Relaxed crystal structures

Mg15Al (P-6m2), relaxed in r2SCAN:
{"group": "P-6m2", "cell": {"a": 6.318, "c": 10.221}, "sites": [["Mg", "1a", 0, 0, 0], ["Mg", "2h", "1/3", "2/3", 0.2485], ["Mg", "3j", 0.501, 0.499, 0], ["Mg", "3k", 0.4986, 0.5014, 0.5], ["Mg", "6n", 0.8346, 0.1654, 0.2546], ["Al", "1b", 0, 0, 0.5]]}

CaMg11Al (C2/m), relaxed in r2SCAN:
{"group": "C2/m", "cell": {"a": 5.819, "b": 14.532, "c": 7.763, "beta": 111.2}, "sites": [["Ca", "2a", 0, 0, 0], ["Mg", "2c", 0, 0, 0.5], ["Mg", "4e", 0.25, 0.25, 0], ["Mg", "8j", 0.1045, 0.394, 0.2181], ["Mg", "8j", 0.1779, 0.1744, 0.3564], ["Al", "2d", 0, 0.5, 0.5]]}

CaMg11Al (C2/m), relaxed in revTPSS:
{"group": "C2/m", "cell": {"a": 5.826, "b": 14.522, "c": 7.756, "beta": 111.27}, "sites": [["Ca", "2a", 0, 0, 0], ["Mg", "2c", 0, 0, 0.5], ["Mg", "4e", 0.25, 0.25, 0], ["Mg", "8j", 0.104, 0.3942, 0.2175], ["Mg", "8j", 0.1781, 0.1742, 0.3561], ["Al", "2d", 0, 0.5, 0.5]]}

BaMg11Al (C2/m), relaxed in r2SCAN:
{"group": "C2/m", "cell": {"a": 5.852, "b": 14.786, "c": 7.937, "beta": 111.15}, "sites": [["Ba", "2a", 0, 0, 0], ["Mg", "2c", 0, 0, 0.5], ["Mg", "4e", 0.25, 0.25, 0], ["Mg", "8j", 0.1073, 0.3907, 0.2259], ["Mg", "8j", 0.1794, 0.1763, 0.3592], ["Al", "2d", 0, 0.5, 0.5]]}

Li2Mg6Al (Fmmm), relaxed in r2SCAN:
{"group": "Fmmm", "cell": {"a": 4.634, "b": 11.305, "c": 14.047}, "sites": [["Li", "8i", 0, 0, 0.34], ["Mg", "8h", 0, 0.3404, 0], ["Mg", "16m", 0, 0.1571, 0.1673], ["Al", "4a", 0, 0, 0]]}

Mg14ZnAl (P-6m2), relaxed in r2SCAN:
{"group": "P-6m2", "cell": {"a": 6.26, "c": 10.085}, "sites": [["Mg", "2g", 0, 0, 0.2506], ["Mg", "3j", 0.8341, 0.1659, 0], ["Mg", "3k", 0.8334, 0.1666, 0.5], ["Mg", "6n", 0.4971, 0.5029, 0.2482], ["Zn", "1c", "1/3", "2/3", 0], ["Al", "1d", "1/3", "2/3", 0.5]]}

Mg14AlSb (P-6m2), relaxed in r2SCAN:
{"group": "P-6m2", "cell": {"a": 6.299, "c": 10.293}, "sites": [["Mg", "2g", 0, 0, 0.2499], ["Mg", "3j", 0.8339, 0.1661, 0], ["Mg", "3k", 0.8337, 0.1663, 0.5], ["Mg", "6n", 0.4999, 0.5001, 0.2451], ["Al", "1c", "1/3", "2/3", 0], ["Sb", "1d", "1/3", "2/3", 0.5]]}

Li2Mg6Al (C2/m), relaxed in r2SCAN:
{"group": "C2/m", "cell": {"a": 4.639, "b": 11.312, "c": 7.358, "beta": 72.4}, "sites": [["Al", "2a", 0, 0, 0], ["Mg", "4g", 0, 0.3403, 0], ["Li", "4i", 0.338, 0, 0.32], ["Mg", "8j", 0.8324, 0.1572, 0.3347]]}
